Relaxed crystal structures

Ta3Nb (P4/mmm), relaxed in r2SCAN:
{"group": "P4/mmm", "cell": {"a": 3.302, "c": 6.615}, "sites": [["Ta", "1a", 0, 0, 0], ["Ta", "2h", 0.5, 0.5, 0.2512], ["Nb", "1b", 0, 0, 0.5]]}

Ta3Al (Pm-3n), relaxed in r2SCAN:
{"group": "Pm-3n", "cell": {"a": 5.181}, "sites": [["Ta", "6c", 0.25, 0, 0.5], ["Al", "2a", 0, 0, 0]]}
